Relaxed structures from a DFT study of Gd in place of Hf at the head-to-tail 90° domain wall on (011) in polar orthorhombic (Pca21) HfO2

They can include metastable forms and reference structures, such as a clean host or a free molecule. Learned potentials proposed many of the starting structures, and made any amorphous part.

The defect with the wall at one place (GdHf87O176, charge -1), relaxed in r2SCAN+rVV10:
264
Lattice="7.1141 5.2312 0 0 10.4624 0 3.5564 -0.0795 39.3342" pbc="T T T"
O 1.436 3.364 0.297
O 1.436 8.595 0.298
O 4.856 3.727 0.764
O 1.604 6.048 0.813
O 4.856 8.958 0.764
O 1.604 11.28 0.813
Hf 6.673 7.956 0.855
Hf 6.673 13.188 0.855
Hf 3.158 2.464 0.956
O 5.029 6.364 1
Hf 3.158 7.695 0.956
O 5.029 11.595 1
O 6.777 9.693 2.117
O 6.777 14.924 2.117
O 2.945 4.059 2.494
O 2.945 9.29 2.494
Hf 4.828 5.04 2.618
O 7.157 7.104 2.607
Hf 4.828 10.271 2.618
O 7.157 12.335 2.607
Hf 1.323 5.399 2.77
O 3.186 6.656 2.768
Hf 1.323 10.63 2.77
O 3.186 11.887 2.768
O 4.952 8.537 3.851
O 4.952 13.768 3.851
O 1.141 3.81 4.329
O 5.433 5.92 4.34
O 1.141 9.041 4.329
O 5.433 11.151 4.34
Hf 2.994 2.779 4.405
Hf 2.994 8.01 4.405
O 1.414 1.212 4.613
O 1.414 6.443 4.613
Hf 6.648 7.676 4.554
Hf 6.648 12.907 4.554
O 3.174 4.53 5.602
O 3.174 9.761 5.602
O 3.672 7.151 6.105
O 6.449 9.243 6.105
O 3.672 12.382 6.105
O 6.449 14.475 6.105
Hf 1.196 5.053 6.193
Hf 1.196 10.284 6.193
Hf 4.862 5.394 6.318
Hf 4.862 10.626 6.318
O 6.728 6.618 6.394
O 6.728 11.849 6.394
O 1.387 3.299 7.375
O 1.387 8.53 7.376
O 4.656 3.832 7.88
O 1.899 5.915 7.882
O 4.657 9.064 7.88
O 1.899 11.147 7.881
Hf 6.514 8.014 7.972
Hf 6.515 13.245 7.972
Hf 3.078 2.444 8.097
Hf 3.079 7.676 8.097
O 4.936 6.454 8.169
O 4.937 11.685 8.169
O 6.715 4.542 9.142
O 6.715 9.774 9.143
O 2.87 4.008 9.657
Hf 4.728 5.061 9.748
O 7.224 7.155 9.656
O 2.872 9.241 9.655
Hf 4.729 10.294 9.748
O 7.223 12.386 9.657
Hf 1.291 5.398 9.875
O 3.149 6.62 9.949
Hf 1.291 10.629 9.874
O 3.15 11.851 9.948
O 4.926 3.305 10.925
O 4.927 8.536 10.921
O 1.085 3.835 11.425
O 5.438 5.92 11.428
O 1.089 9.068 11.424
O 5.434 11.153 11.433
Hf 2.94 2.781 11.527
Hf 2.941 8.014 11.526
O 1.362 1.228 11.723
O 1.359 6.458 11.725
Hf 6.616 7.684 11.654
Hf 6.619 12.917 11.656
O 3.135 4.524 12.727
O 3.139 9.756 12.734
O 3.639 1.911 13.21
O 6.431 4.02 13.199
O 3.645 7.145 13.2
O 6.424 9.249 13.203
Hf 8.265 10.303 13.304
Hf 8.267 15.54 13.306
Hf 4.838 5.384 13.433
Hf 4.839 10.622 13.439
O 6.673 6.631 13.495
O 6.67 11.863 13.499
O 1.328 3.335 14.525
O 1.331 8.574 14.519
O 1.777 0.741 14.985
O 4.707 3.805 14.968
O 1.79 5.973 14.967
O 4.706 9.04 14.985
Hf 6.501 7.973 15.109
Hf 6.503 13.214 15.111
Hf 3.052 2.487 15.204
Hf 3.048 7.721 15.194
O 4.893 6.428 15.27
O 4.894 11.657 15.294
O 6.672 4.43 16.48
O 6.684 9.647 16.504
O 2.93 4.111 16.605
O 2.917 9.317 16.66
O 7.059 7.044 16.81
O 7.145 12.299 16.787
Hf 4.69 5.108 16.901
Hf 4.702 10.307 16.902
O 3.006 1.46 17.012
Hf 8.409 5.338 17.008
O 3.045 6.703 16.991
Hf 8.43 10.583 16.996
O 4.874 3.459 18.189
O 4.884 8.685 18.284
O 8.597 8.874 18.542
O 5.02 11.464 18.511
O 8.51 14.121 18.589
O 4.846 6.122 18.668
Hf 6.684 13.073 18.736
Hf 3.154 2.486 18.802
Hf 3.12 7.689 18.834
Hf 6.749 7.852 18.762
O 8.454 11.509 18.849
O 8.362 6.286 18.852
O 6.629 4.369 20.013
O 6.814 9.5 20.014
O 3.361 4.041 20.377
O 3.204 9.181 20.385
Hf 8.533 4.984 20.503
O 6.343 6.997 20.542
Hf 8.603 10.229 20.528
O 6.48 12.277 20.538
O 3.081 1.445 20.576
Hf 4.992 5.356 20.645
O 3.157 6.625 20.629
Gd 4.996 10.517 20.587
O 8.501 8.506 21.82
O 8.456 13.762 21.87
O 5.178 3.753 22.218
Hf 3.332 2.7 22.296
O 8.036 5.873 22.264
Hf 3.287 7.933 22.309
O 5.148 8.895 22.318
O 8.079 11.108 22.283
O 4.894 6.341 22.502
Hf 6.8 7.618 22.465
Hf 6.772 12.84 22.473
O 4.878 11.664 22.594
O 3.163 4.43 23.564
O 3.152 9.682 23.563
O 2.638 1.855 24.032
O 2.692 7.068 24.05
O 6.989 9.189 24.044
O 6.963 3.961 24.059
Hf 5.119 4.992 24.088
Hf 5.122 10.219 24.084
Hf 8.574 5.323 24.212
Hf 8.589 10.552 24.232
O 6.695 6.569 24.304
O 6.73 11.78 24.322
O 4.942 3.238 25.333
O 4.949 8.484 25.36
O 4.449 5.849 25.818
O 8.777 8.988 25.83
O 4.441 11.081 25.81
O 8.778 14.215 25.82
Hf 6.923 7.945 25.88
Hf 6.925 13.173 25.88
Hf 3.246 2.371 25.985
Hf 3.255 7.608 26.006
O 8.489 6.367 26.085
O 8.506 11.604 26.099
O 6.732 4.456 27.112
O 6.736 9.692 27.113
O 3.455 3.943 27.6
O 6.235 7.08 27.596
O 3.449 9.177 27.605
O 6.23 12.312 27.593
Hf 8.713 4.993 27.655
Hf 8.719 10.223 27.661
Hf 5.038 5.327 27.778
Hf 5.036 10.559 27.769
O 3.168 1.331 27.863
O 3.177 6.561 27.875
O 8.519 8.474 28.884
O 8.518 13.704 28.882
Hf 3.391 2.71 29.431
O 5.242 3.76 29.378
O 8.019 5.853 29.371
Hf 3.391 7.945 29.438
O 5.242 8.992 29.376
O 8.019 11.085 29.372
O 4.962 6.377 29.649
Hf 6.825 7.608 29.557
O 4.958 11.606 29.643
Hf 6.824 12.838 29.555
O 3.192 4.462 30.655
O 3.193 9.693 30.658
O 9.809 7.084 31.146
O 9.808 12.315 31.148
O 7.028 3.948 31.155
Hf 5.177 4.997 31.214
O 7.027 9.18 31.155
Hf 5.177 10.229 31.212
Hf 8.614 5.331 31.335
Hf 8.615 10.562 31.335
O 6.75 6.563 31.427
O 6.747 11.794 31.425
O 4.985 3.252 32.443
O 4.985 8.483 32.442
O 4.483 5.858 32.921
O 8.809 8.994 32.923
O 4.483 11.089 32.92
O 8.809 14.225 32.924
Hf 6.966 7.942 32.994
Hf 6.967 13.173 32.994
Hf 3.289 2.388 33.115
Hf 3.289 7.619 33.116
O 8.538 6.381 33.204
O 8.537 11.612 33.203
O 6.775 4.434 34.269
O 6.775 9.665 34.27
O 3.469 3.957 34.699
O 6.276 7.065 34.694
O 3.47 9.188 34.699
O 6.276 12.296 34.694
Hf 8.758 5.01 34.776
Hf 8.758 10.241 34.776
Hf 5.064 5.316 34.897
Hf 5.065 10.548 34.897
O 3.234 1.346 34.971
O 3.233 6.577 34.972
O 8.585 8.52 36.042
O 8.585 13.751 36.042
O 5.17 3.722 36.482
O 8.164 5.929 36.47
O 5.17 8.953 36.482
O 8.164 11.16 36.47
Hf 3.396 2.664 36.584
Hf 3.396 7.896 36.585
Hf 6.851 7.665 36.651
Hf 6.851 12.896 36.651
O 5.004 6.331 36.76
O 5.004 11.562 36.76
O 6.981 4.053 38.106
O 6.981 9.284 38.106
O 10.315 9.555 38.054
O 10.315 14.787 38.054
O 9.963 6.965 38.312
O 9.963 12.196 38.312
Hf 5.207 5.004 38.368
Hf 5.207 10.235 38.368
Hf 8.586 5.314 38.469
O 6.884 6.669 38.458
Hf 8.586 10.545 38.469
O 6.883 11.9 38.458

The defect with the wall at one place (GdHf87O176, charge -1), relaxed in r2SCAN+rVV10:
264
Lattice="7.1141 5.2312 0 0 10.4624 0 3.5564 -0.0795 39.3342" pbc="T T T"
O 1.442 3.359 0.309
O 1.442 8.59 0.309
O 4.858 3.722 0.775
O 1.617 6.04 0.825
O 4.858 8.953 0.775
O 1.617 11.271 0.825
Hf 6.677 7.954 0.865
Hf 6.677 13.185 0.865
Hf 3.162 2.457 0.968
O 5.033 6.359 1.011
Hf 3.162 7.688 0.969
O 5.033 11.59 1.011
O 6.782 9.687 2.128
O 6.782 14.919 2.128
O 2.95 4.05 2.51
O 2.95 9.281 2.51
Hf 4.832 5.032 2.629
O 7.165 7.098 2.617
Hf 4.833 10.264 2.628
O 7.165 12.33 2.617
Hf 1.329 5.391 2.782
O 3.193 6.647 2.782
Hf 1.329 10.622 2.781
O 3.193 11.878 2.782
O 4.959 8.528 3.863
O 4.959 13.759 3.863
O 1.147 3.8 4.342
O 1.147 9.031 4.342
Hf 3.001 2.769 4.418
O 5.441 5.91 4.352
Hf 3.001 8 4.418
O 5.441 11.141 4.352
O 1.421 1.202 4.626
O 1.421 6.433 4.626
Hf 6.655 7.665 4.566
Hf 6.655 12.896 4.566
O 3.182 4.519 5.617
O 3.182 9.751 5.617
O 3.681 7.14 6.119
O 6.456 9.23 6.12
O 3.681 12.371 6.119
O 6.456 14.462 6.12
Hf 1.203 5.04 6.206
Hf 1.203 10.271 6.206
Hf 4.871 5.383 6.331
Hf 4.871 10.614 6.331
O 6.736 6.606 6.408
O 6.737 11.837 6.408
O 1.395 3.285 7.388
O 1.396 8.516 7.388
O 4.664 3.819 7.895
O 1.909 5.9 7.896
O 4.664 9.051 7.895
O 1.909 11.132 7.896
Hf 6.523 8.001 7.986
Hf 6.524 13.232 7.986
Hf 3.087 2.429 8.111
Hf 3.087 7.66 8.111
O 4.946 6.439 8.185
O 4.947 11.67 8.185
O 6.725 4.529 9.156
O 6.725 9.761 9.156
O 2.876 3.988 9.671
O 7.238 7.141 9.671
O 2.876 9.22 9.671
O 7.238 12.372 9.672
Hf 4.735 5.042 9.762
Hf 4.735 10.274 9.762
Hf 1.302 5.382 9.889
Hf 1.302 10.613 9.889
O 3.16 6.602 9.964
O 3.161 11.833 9.964
O 4.941 3.279 10.927
O 4.941 8.511 10.925
O 1.088 3.822 11.445
O 5.453 5.9 11.445
O 1.09 9.055 11.446
O 5.453 11.132 11.448
Hf 2.95 2.767 11.542
Hf 2.95 7.999 11.541
O 1.375 1.21 11.739
O 1.373 6.441 11.741
Hf 6.629 7.658 11.665
Hf 6.631 12.891 11.667
O 3.155 4.532 12.694
O 3.158 9.764 12.699
O 3.666 1.91 13.226
O 6.418 3.989 13.219
O 3.67 7.143 13.221
O 6.415 9.217 13.221
Hf 8.278 10.271 13.316
Hf 8.281 15.508 13.32
Hf 4.841 5.381 13.446
Hf 4.843 10.617 13.445
O 6.703 6.596 13.514
O 6.701 11.83 13.518
O 1.371 3.274 14.472
O 1.372 8.515 14.468
O 1.884 0.666 15.007
O 4.627 3.822 14.992
O 1.891 5.892 14.99
O 4.631 9.048 15
Hf 6.495 7.991 15.09
Hf 6.496 13.235 15.092
Hf 3.055 2.432 15.237
Hf 3.05 7.656 15.228
O 4.913 6.446 15.291
O 4.912 11.68 15.298
O 6.683 4.531 16.256
O 6.694 9.742 16.259
O 7.257 12.387 16.744
O 2.851 3.993 16.768
O 7.192 7.14 16.781
O 2.856 9.211 16.791
Hf 4.697 5.05 16.874
Hf 4.707 10.276 16.859
Hf 8.376 5.373 17.015
Hf 8.383 10.609 17.004
O 3.114 1.366 17.093
O 3.129 6.602 17.068
O 4.874 3.318 18.094
O 4.875 8.606 18.206
O 5.481 11.196 18.433
O 5.364 5.942 18.548
O 8.221 9.054 18.537
O 8.165 14.277 18.504
Hf 2.91 2.744 18.687
Hf 2.885 7.978 18.679
Hf 6.603 7.682 18.795
Hf 6.597 12.909 18.77
O 8.421 6.417 18.871
O 8.469 11.656 18.856
O 3.113 4.454 20.01
O 2.925 9.57 20.041
O 6.424 4.001 20.281
O 3.452 1.889 20.408
O 3.569 7.072 20.378
O 6.611 9.121 20.392
Hf 8.183 5.036 20.487
Hf 8.27 10.303 20.49
Gd 4.827 10.474 20.547
Hf 4.836 5.343 20.573
O 6.571 6.612 20.595
O 6.695 11.886 20.608
O 8.415 13.851 21.831
O 8.522 8.651 21.86
O 4.962 3.699 22.217
O 8.415 6.082 22.232
O 8.621 11.309 22.226
Hf 6.75 7.734 22.323
Hf 3.132 7.803 22.335
O 4.976 8.815 22.326
Hf 3.204 2.607 22.365
O 4.801 6.258 22.43
Hf 6.644 12.959 22.357
O 4.851 11.601 22.548
O 3.078 9.588 23.619
O 3.124 4.326 23.716
O 6.885 4.081 23.963
O 6.922 9.312 23.959
O 2.747 1.767 24.129
Hf 5.021 5.036 24.085
O 2.844 6.99 24.146
Hf 5.01 10.202 24.058
O 6.82 11.921 24.147
Hf 8.537 5.355 24.195
O 6.714 6.685 24.16
Hf 8.58 10.585 24.203
O 4.953 3.266 25.36
O 4.941 8.515 25.397
O 8.726 8.965 25.825
O 4.526 11.126 25.816
Hf 6.893 13.177 25.846
O 8.736 14.198 25.802
O 4.537 5.896 25.857
Hf 6.886 7.947 25.854
Hf 3.249 2.403 26.011
Hf 3.249 7.627 26.047
O 8.445 6.359 26.072
O 8.478 11.592 26.078
O 6.728 4.443 27.129
O 6.729 9.681 27.132
O 3.444 3.972 27.597
Hf 8.689 5.002 27.649
O 6.261 7.087 27.602
O 3.433 9.207 27.604
O 6.26 12.316 27.588
Hf 8.696 10.226 27.655
Hf 5.049 5.337 27.793
Hf 5.042 10.571 27.766
O 3.161 1.35 27.851
O 3.164 6.572 27.88
O 8.524 8.488 28.902
O 8.521 13.719 28.897
Hf 3.385 2.72 29.436
O 5.236 3.762 29.384
O 8.025 5.864 29.374
Hf 3.384 7.957 29.447
O 5.235 8.996 29.38
O 8.021 11.093 29.376
Hf 6.826 7.621 29.559
O 4.958 11.613 29.636
Hf 6.826 12.848 29.552
O 4.963 6.386 29.653
O 3.195 4.468 30.667
O 3.194 9.7 30.671
O 7.025 3.959 31.16
Hf 5.176 5.004 31.22
O 9.817 7.089 31.151
O 7.024 9.191 31.162
Hf 5.176 10.239 31.214
O 9.812 12.32 31.154
Hf 8.613 5.338 31.34
Hf 8.614 10.568 31.338
O 6.752 6.573 31.429
O 6.747 11.805 31.425
O 4.987 3.261 32.454
O 4.986 8.493 32.45
O 4.489 5.866 32.928
O 8.809 8.997 32.929
O 4.49 11.097 32.927
O 8.809 14.228 32.93
Hf 6.965 7.947 33
Hf 6.966 13.177 32.999
Hf 3.29 2.393 33.121
Hf 3.291 7.625 33.122
O 8.54 6.384 33.208
O 8.538 11.614 33.207
O 6.778 4.436 34.281
O 6.778 9.667 34.282
O 3.47 3.962 34.706
O 6.281 7.067 34.702
O 3.471 9.193 34.706
O 6.282 12.298 34.702
Hf 8.759 5.013 34.783
Hf 8.759 10.245 34.782
Hf 5.067 5.318 34.904
Hf 5.067 10.55 34.903
O 3.237 1.351 34.977
O 3.236 6.582 34.978
O 8.588 8.524 36.054
O 8.589 13.756 36.054
O 5.17 3.72 36.491
O 8.172 5.933 36.479
O 5.17 8.951 36.491
O 8.172 11.164 36.479
Hf 3.396 2.664 36.594
Hf 3.396 7.895 36.594
Hf 6.854 7.667 36.66
Hf 6.854 12.898 36.659
O 5.008 6.329 36.768
O 5.008 11.56 36.768
O 6.984 4.056 38.112
O 6.984 9.288 38.112
O 10.318 9.55 38.07
O 10.318 14.782 38.07
O 9.972 6.961 38.323
O 9.972 12.192 38.323
Hf 5.209 5.002 38.377
Hf 5.208 10.233 38.377
Hf 8.589 5.313 38.477
O 6.889 6.672 38.466
Hf 8.589 10.544 38.477
O 6.889 11.903 38.466

The defect with the wall at one place (GdHf87O176, charge -1), relaxed in r2SCAN+rVV10:
264
Lattice="7.1141 5.2312 0 0 10.4624 0 3.5564 -0.0795 39.3342" pbc="T T T"
O 1.427 3.36 0.306
O 1.426 8.591 0.306
O 4.842 3.724 0.771
O 1.604 6.04 0.823
O 4.842 8.955 0.771
O 1.603 11.272 0.823
Hf 6.661 7.956 0.862
Hf 6.661 13.187 0.862
Hf 3.146 2.458 0.966
O 5.018 6.361 1.008
Hf 3.146 7.689 0.966
O 5.018 11.592 1.008
O 6.766 9.69 2.125
O 6.766 14.921 2.125
O 2.935 4.051 2.506
O 2.935 9.282 2.506
Hf 4.818 5.034 2.626
O 7.152 7.101 2.614
Hf 4.818 10.265 2.626
O 7.152 12.332 2.614
Hf 1.314 5.393 2.779
O 3.179 6.648 2.78
Hf 1.314 10.624 2.779
O 3.179 11.879 2.78
O 4.945 8.53 3.859
O 4.945 13.761 3.859
O 1.133 3.802 4.339
O 5.428 5.911 4.349
O 1.133 9.034 4.339
O 5.428 11.143 4.349
Hf 2.987 2.771 4.415
Hf 2.987 8.002 4.416
O 1.407 1.204 4.623
O 1.407 6.435 4.623
Hf 6.641 7.667 4.563
Hf 6.641 12.898 4.563
O 3.168 4.521 5.613
O 3.168 9.753 5.613
O 3.669 7.142 6.115
O 6.443 9.232 6.117
O 3.669 12.373 6.115
O 6.443 14.463 6.117
Hf 1.19 5.042 6.203
Hf 1.19 10.273 6.203
Hf 4.857 5.384 6.329
Hf 4.857 10.616 6.328
O 6.723 6.607 6.405
O 6.723 11.838 6.405
O 1.383 3.286 7.384
O 1.383 8.517 7.384
O 4.651 3.822 7.892
O 1.897 5.902 7.893
O 4.651 9.053 7.892
O 1.897 11.133 7.893
Hf 6.51 8.002 7.983
Hf 6.511 13.233 7.984
Hf 3.075 2.43 8.108
Hf 3.075 7.662 8.108
O 4.934 6.441 8.182
O 4.934 11.673 8.181
O 6.713 4.532 9.152
O 6.713 9.763 9.152
O 2.864 3.99 9.668
O 7.227 7.143 9.667
O 2.864 9.222 9.667
O 7.228 12.375 9.668
Hf 4.723 5.044 9.76
Hf 4.723 10.276 9.759
Hf 1.29 5.384 9.886
Hf 1.29 10.616 9.886
O 3.149 6.604 9.961
O 3.149 11.835 9.96
O 4.93 3.28 10.921
O 4.929 8.512 10.92
O 1.076 3.825 11.441
O 5.444 5.901 11.442
O 1.078 9.058 11.442
O 5.444 11.133 11.443
Hf 2.938 2.77 11.539
Hf 2.938 8.002 11.538
O 1.364 1.213 11.737
O 1.363 6.443 11.738
Hf 6.617 7.659 11.662
Hf 6.62 12.893 11.664
O 3.145 4.535 12.69
O 3.147 9.768 12.692
O 3.66 1.914 13.22
O 6.404 3.989 13.215
O 3.663 7.146 13.217
O 6.402 9.216 13.216
Hf 8.265 10.271 13.313
Hf 8.269 15.509 13.316
Hf 4.832 5.384 13.443
Hf 4.834 10.618 13.441
O 6.693 6.597 13.512
O 6.692 11.831 13.514
O 1.363 3.272 14.462
O 1.364 8.512 14.454
O 1.878 0.667 15.001
O 4.615 3.829 14.994
O 1.885 5.893 14.985
O 4.615 9.054 14.996
Hf 6.484 7.995 15.088
Hf 6.486 13.239 15.087
Hf 3.048 2.43 15.228
Hf 3.041 7.655 15.221
O 4.904 6.449 15.288
O 4.905 11.683 15.293
O 6.679 4.548 16.227
O 6.691 9.76 16.224
O 7.258 12.401 16.741
O 2.835 3.992 16.765
O 7.189 7.15 16.778
O 2.826 9.206 16.784
Hf 4.694 5.049 16.873
Hf 4.696 10.27 16.852
Hf 8.363 5.385 17.009
Hf 8.369 10.619 16.993
O 3.115 1.363 17.086
O 3.13 6.593 17.064
O 4.888 3.307 18.06
O 4.885 8.566 18.124
O 5.513 11.171 18.425
O 8.173 9.069 18.537
O 8.101 14.297 18.508
O 5.406 5.912 18.562
Hf 2.898 2.773 18.656
Hf 2.874 7.995 18.651
Hf 6.592 7.665 18.802
O 8.46 11.681 18.845
Hf 6.59 12.895 18.776
O 8.42 6.447 18.86
O 3.097 4.537 19.856
O 2.935 9.665 19.854
O 3.509 1.976 20.375
O 6.38 3.978 20.365
O 3.624 7.145 20.358
O 6.53 9.124 20.386
Hf 8.253 10.292 20.447
Hf 8.201 5.036 20.453
Gd 4.795 10.533 20.539
Hf 4.802 5.366 20.57
O 6.633 6.59 20.647
O 6.735 11.874 20.642
O 8.409 13.803 21.744
O 8.447 8.617 21.821
O 4.677 3.8 22.149
O 8.907 11.177 22.148
O 8.816 5.974 22.151
Hf 3.035 7.699 22.34
Hf 6.523 7.91 22.267
O 4.751 8.927 22.267
Hf 6.464 13.167 22.259
Hf 3.046 2.467 22.36
O 4.88 6.354 22.43
O 4.909 11.685 22.549
O 6.671 4.353 23.734
O 2.9 9.306 23.814
O 6.694 9.586 23.797
O 2.938 4.051 23.901
O 7.019 6.983 24.012
O 7.125 12.257 23.976
Hf 4.695 5.059 24.052
Hf 8.406 5.331 24.148
Hf 4.688 10.264 24.051
Hf 8.429 10.566 24.131
O 2.982 1.44 24.167
O 3.037 6.692 24.153
O 4.918 3.338 25.351
O 4.886 8.578 25.384
O 4.779 6.024 25.841
O 8.572 8.882 25.833
O 4.807 11.27 25.822
O 8.581 14.121 25.809
Hf 3.176 2.449 25.939
Hf 6.76 7.891 25.881
Hf 6.772 13.105 25.867
O 8.396 6.29 26.021
Hf 3.17 7.655 25.968
O 8.427 11.514 26.012
O 6.673 4.38 27.179
O 6.672 9.619 27.191
O 3.385 4.03 27.536
O 3.376 9.261 27.542
Hf 8.611 4.996 27.633
Hf 8.613 10.221 27.638
O 6.338 12.261 27.649
O 6.32 7.036 27.654
O 3.159 1.403 27.761
Hf 5.018 5.346 27.783
O 3.153 6.625 27.785
Hf 5.011 10.584 27.768
O 8.507 8.499 28.918
O 8.505 13.732 28.919
Hf 3.345 2.718 29.416
O 5.193 3.743 29.373
O 8.05 5.879 29.381
Hf 3.344 7.954 29.425
O 5.19 8.977 29.374
O 8.05 11.107 29.386
O 4.923 6.377 29.639
Hf 6.808 7.628 29.576
O 4.92 11.607 29.628
Hf 6.811 12.855 29.573
O 3.176 4.456 30.671
O 3.174 9.69 30.675
O 9.811 7.088 31.145
O 9.809 12.319 31.148
O 6.999 3.969 31.156
Hf 5.144 5.001 31.213
O 6.999 9.2 31.156
Hf 5.145 10.235 31.21
Hf 8.599 5.338 31.337
Hf 8.601 10.568 31.337
O 6.728 6.575 31.423
O 6.725 11.805 31.423
O 4.971 3.264 32.458
O 4.97 8.496 32.456
O 4.472 5.866 32.925
O 8.788 8.994 32.926
O 4.472 11.097 32.924
O 8.788 14.226 32.926
Hf 6.945 7.949 33
Hf 6.945 13.18 32.999
Hf 3.272 2.395 33.117
Hf 3.273 7.627 33.118
O 8.523 6.384 33.202
O 8.522 11.615 33.202
O 6.761 4.436 34.282
O 6.761 9.667 34.282
O 3.451 3.964 34.703
O 6.266 7.066 34.699
O 3.451 9.195 34.703
O 6.267 12.297 34.699
Hf 8.741 5.015 34.78
Hf 8.741 10.246 34.78
Hf 5.048 5.318 34.901
Hf 5.048 10.55 34.901
O 3.22 1.353 34.973
O 3.22 6.584 34.973
O 8.572 8.526 36.052
O 8.572 13.757 36.052
O 5.152 3.72 36.487
O 8.158 5.936 36.476
O 5.152 8.951 36.487
O 8.158 11.167 36.476
Hf 3.378 2.664 36.591
Hf 3.378 7.895 36.591
Hf 6.837 7.669 36.657
Hf 6.838 12.9 36.657
O 4.992 6.329 36.765
O 4.991 11.56 36.764
O 6.966 4.059 38.107
O 6.966 9.291 38.107
O 10.301 9.55 38.068
O 10.301 14.782 38.068
O 9.958 6.96 38.32
O 9.958 12.191 38.321
Hf 5.191 5.003 38.374
Hf 5.191 10.234 38.374
Hf 8.573 5.314 38.474
O 6.874 6.675 38.463
Hf 8.573 10.546 38.474
O 6.874 11.906 38.463
